Relaxed surfaces of B2Pd15 (P3)

Miller indices refer to the conventional cell with roughly a = 4.9 Å, c = 11.6 Å. A slab's termination, or an adsorbate's site, needn't be the most stable one. Unless it was free, the lattice is the bulk crystal's, which may come from another functional.

A (0001) slab (B2Pd15, net moment 2.4 μB), relaxed in r2SCAN with the first 8 atoms held:
17
Lattice="4.8796 0 0 -2.4398 4.2259 0 0 0 23.7083" pbc="T T F"
Pd 0.766 1.407 5.914
Pd -1.604 2.859 5.914
Pd 0.838 4.186 5.914
B 2.44 1.409 7.043
Pd 1.587 0.007 8.363
Pd 4.08 1.371 8.363
Pd 1.652 2.848 8.363
B 0 2.817 9.658
Pd 3.273 0.038 10.815
Pd 0.837 1.373 10.815
Pd 3.21 2.815 10.815
Pd 0 0 13.069
Pd 2.44 1.409 13.079
Pd 0 2.817 13.077
Pd 1.624 0.006 15.304
Pd 4.063 1.404 15.304
Pd 1.633 2.816 15.304

A (0001) slab with H added as an adsorbate (B6HPd45, net moment 6.7 μB), relaxed in r2SCAN with the first 24 atoms held:
52
Lattice="0 8.4518 0 -7.3195 4.2259 0 0 0 23.7083" pbc="T T F"
Pd -1.604 2.859 5.914
Pd -4.041 4.186 5.914
Pd -6.553 5.633 5.914
Pd -1.674 5.633 5.914
Pd -4.044 7.085 5.914
Pd -6.481 8.412 5.914
Pd -1.602 8.412 5.914
Pd -4.114 9.859 5.914
Pd -6.484 11.311 5.914
B -2.44 1.409 7.043
B -4.88 5.635 7.043
B 0 5.635 7.043
Pd -0.8 1.371 8.363
Pd -3.228 2.848 8.363
Pd -5.732 4.233 8.363
Pd -0.852 4.233 8.363
Pd -3.239 5.597 8.363
Pd -5.667 7.074 8.363
Pd -0.788 7.074 8.363
Pd -3.292 8.459 8.363
Pd -5.679 9.823 8.363
B -4.88 2.817 9.658
B 0 2.817 9.658
B -2.44 7.043 9.658
Pd -1.668 2.82 10.821
Pd -4.047 4.263 10.823
Pd -6.478 5.603 10.821
Pd -1.605 5.601 10.824
Pd -4.107 7.039 10.823
Pd -6.489 8.492 10.82
Pd -1.608 8.495 10.798
Pd -4.043 9.83 10.825
Pd -6.545 11.268 10.824
Pd -4.879 2.817 13.094
Pd 0.001 2.817 13.083
Pd -2.443 4.222 13.086
Pd -4.881 5.631 13.093
Pd -0.001 5.633 13.084
Pd -2.438 7.051 13.078
Pd -4.882 8.449 13.075
Pd -0.009 8.453 13.071
Pd -2.436 9.853 13.082
Pd -0.821 1.401 15.303
Pd -3.237 2.795 15.339
Pd -5.72 4.229 15.338
Pd -0.796 4.229 15.308
Pd -3.243 5.655 15.335
Pd -0.81 7.041 15.298
Pd -5.699 7.055 15.309
Pd -3.254 8.457 15.303
Pd -5.708 9.84 15.309
H -4.064 4.221 16.058

A (0001) slab with H added as an adsorbate (B6HPd45, net moment 6.7 μB), relaxed in r2SCAN with the first 24 atoms held:
52
Lattice="0 8.4518 0 -7.3195 4.2259 0 0 0 23.7083" pbc="T T F"
Pd -1.604 2.859 5.914
Pd -4.041 4.186 5.914
Pd -6.553 5.633 5.914
Pd -1.674 5.633 5.914
Pd -4.044 7.085 5.914
Pd -6.481 8.412 5.914
Pd -1.602 8.412 5.914
Pd -4.114 9.859 5.914
Pd -6.484 11.311 5.914
B -2.44 1.409 7.043
B -4.88 5.635 7.043
B 0 5.635 7.043
Pd -0.8 1.371 8.363
Pd -3.228 2.848 8.363
Pd -5.732 4.233 8.363
Pd -0.852 4.233 8.363
Pd -3.239 5.597 8.363
Pd -5.667 7.074 8.363
Pd -0.788 7.074 8.363
Pd -3.292 8.459 8.363
Pd -5.679 9.823 8.363
B -4.88 2.817 9.658
B 0 2.817 9.658
B -2.44 7.043 9.658
Pd -1.666 2.814 10.825
Pd -4.049 4.262 10.825
Pd -6.487 5.599 10.825
Pd -1.604 5.602 10.825
Pd -4.109 7.037 10.812
Pd -6.49 8.492 10.812
Pd -1.606 8.486 10.825
Pd -4.04 9.827 10.812
Pd -6.546 11.27 10.825
Pd 0 0 13.094
Pd -2.441 1.41 13.086
Pd -4.874 2.816 13.088
Pd -0.002 2.822 13.088
Pd -2.44 4.226 13.078
Pd -4.878 5.635 13.086
Pd 0 5.633 13.086
Pd -2.443 7.039 13.088
Pd -4.88 8.452 13.062
Pd -3.245 2.819 15.311
Pd -0.819 4.233 15.311
Pd -3.256 5.626 15.311
Pd -5.68 7.048 15.297
Pd -3.264 8.461 15.297
Pd -5.695 9.847 15.297
Pd -0.829 1.426 15.358
Pd -5.669 4.231 15.358
Pd -0.82 7.02 15.358
H 0 0 16.061

A (0001) slab with O added as an adsorbate (B6OPd45, net moment 5 μB), relaxed in r2SCAN with the first 24 atoms held:
52
Lattice="0 8.4518 0 -7.3195 4.2259 0 0 0 23.7083" pbc="T T F"
Pd -1.604 2.859 5.914
Pd -4.041 4.186 5.914
Pd -6.553 5.633 5.914
Pd -1.674 5.633 5.914
Pd -4.044 7.085 5.914
Pd -6.481 8.412 5.914
Pd -1.602 8.412 5.914
Pd -4.114 9.859 5.914
Pd -6.484 11.311 5.914
B -2.44 1.409 7.043
B -4.88 5.635 7.043
B 0 5.635 7.043
Pd -0.8 1.371 8.363
Pd -3.228 2.848 8.363
Pd -5.732 4.233 8.363
Pd -0.852 4.233 8.363
Pd -3.239 5.597 8.363
Pd -5.667 7.074 8.363
Pd -0.788 7.074 8.363
Pd -3.292 8.459 8.363
Pd -5.679 9.823 8.363
B -4.88 2.817 9.658
B 0 2.817 9.658
B -2.44 7.043 9.658
Pd -1.669 2.814 10.819
Pd -4.047 4.261 10.829
Pd -6.483 5.6 10.82
Pd -1.607 5.602 10.823
Pd -4.105 7.038 10.822
Pd -6.488 8.491 10.815
Pd -1.609 8.491 10.812
Pd -4.042 9.827 10.822
Pd -6.548 11.27 10.821
Pd -0.004 2.81 13.072
Pd -2.442 4.221 13.072
Pd -4.885 5.63 13.08
Pd -0.003 5.636 13.074
Pd -2.448 7.038 13.11
Pd -4.88 8.449 13.064
Pd -0.005 8.449 13.1
Pd -2.449 9.861 13.113
Pd -4.882 11.269 13.078
Pd -0.822 1.403 15.318
Pd -0.796 4.223 15.289
Pd -0.816 7.034 15.316
Pd -5.706 7.056 15.289
Pd -3.263 8.45 15.321
Pd -5.708 9.837 15.289
Pd -3.223 2.757 15.368
Pd -5.775 4.222 15.37
Pd -3.225 5.686 15.364
O -4.079 4.224 16.38
